Relaxed crystal structures

NiCrS2 (R3m), relaxed in r2SCAN:
{"group": "R3m", "cell": {"a": 3.475, "c": 17.896}, "sites": [["Cr", "3a", 0, 0, 0], ["Ni", "3a", 0, 0, 0.142], ["S", "3a", 0, 0, 0.2637], ["S", "3a", 0, 0, 0.7536]]}
